Relaxed surfaces of TeSe4La10O10 (P-3m1)

Miller indices refer to the conventional cell with roughly a = 4.1 Å, c = 36.3 Å. A slab's termination, or an adsorbate's site, needn't be the most stable one. Unless it was free, the lattice is the bulk crystal's, which may come from another functional.

A (01-15) slab (40 La, 40 O, 16 Se and 4 Te atoms), relaxed in r2SCAN:
100
Lattice="4.1057 0 0 -2.0528 40.3822 0 0 0 27.2344" pbc="T T F"
O 2.053 4.725 8.137
O 0 12.685 8.209
O 2.053 20.673 8.212
O 0 28.659 8.219
O 2.053 36.638 8.224
Te 0 -0.003 8.457
La 0 5.772 8.682
Se 2.053 8.233 8.679
La 2.053 13.744 8.731
Se 0 16.211 8.691
La 0 21.732 8.735
Se 2.053 24.201 8.696
La 2.053 29.719 8.742
Se 0 32.185 8.704
La 0 37.697 8.714
La 2.053 2.598 8.974
La 0 10.578 9.108
La 2.053 18.565 9.112
La 0 26.553 9.119
La 2.053 34.533 9.128
O 0 3.612 9.794
O 2.053 11.606 9.883
O 0 19.595 9.886
O 2.053 27.584 9.894
O 0 35.567 9.899
O 0 6.297 11.047
O 2.053 14.291 11.084
O 0 22.281 11.088
O 2.053 30.272 11.096
O 0 38.275 11.08
La 2.053 7.373 11.825
La 0 15.369 11.837
La 2.053 23.36 11.843
La 0 31.351 11.849
La 2.053 39.345 11.846
Te 2.053 1.549 11.991
Se 0 9.754 12.028
Se 2.053 17.753 12.03
Se 0 25.743 12.038
Se 2.053 33.739 12.046
La 0 4.159 12.136
La 2.053 12.151 12.204
La 0 20.143 12.208
La 2.053 28.133 12.215
La 0 36.133 12.211
O 2.053 5.241 12.932
O 0 13.24 12.959
O 2.053 21.232 12.965
O 0 29.223 12.972
O 2.053 37.228 12.972
O 2.053 7.85 14.263
O 0 15.855 14.263
O 2.053 23.846 14.269
O 0 31.839 14.275
O 2.053 39.837 14.303
La 0 8.945 15.024
La 2.053 16.945 15.019
La 0 24.935 15.027
La 2.053 32.927 15.031
La 2.053 0.537 15.098
Te 0 3.147 15.244
Se 2.053 11.339 15.188
Se 0 19.335 15.197
Se 2.053 27.325 15.204
Se 0 35.324 15.206
La 2.053 5.733 15.389
La 0 13.728 15.385
La 2.053 21.718 15.391
La 0 29.709 15.397
La 2.053 37.705 15.409
O 2.053 14.806 16.138
O 0 22.797 16.146
O 2.053 30.787 16.15
O 0 6.803 16.155
O 0 38.781 16.187
O 0 9.511 17.335
O 2.053 17.494 17.34
O 0 25.484 17.349
O 2.053 1.084 17.44
O 2.053 33.472 17.351
La 2.053 10.545 18.106
La 0 18.526 18.115
La 2.053 26.513 18.123
La 0 34.5 18.126
La 0 2.098 18.261
La 0 7.382 18.52
Se 0 12.894 18.53
La 2.053 15.36 18.493
Se 2.053 20.878 18.538
La 0 23.346 18.499
Se 0 28.867 18.544
La 2.053 31.334 18.503
Se 2.053 36.846 18.556
La 0 39.306 18.552
Te 2.053 4.699 18.777
O 2.053 8.44 19.01
O 0 16.419 19.015
O 2.053 24.406 19.022
O 0 32.393 19.025
O 2.053 40.353 19.097
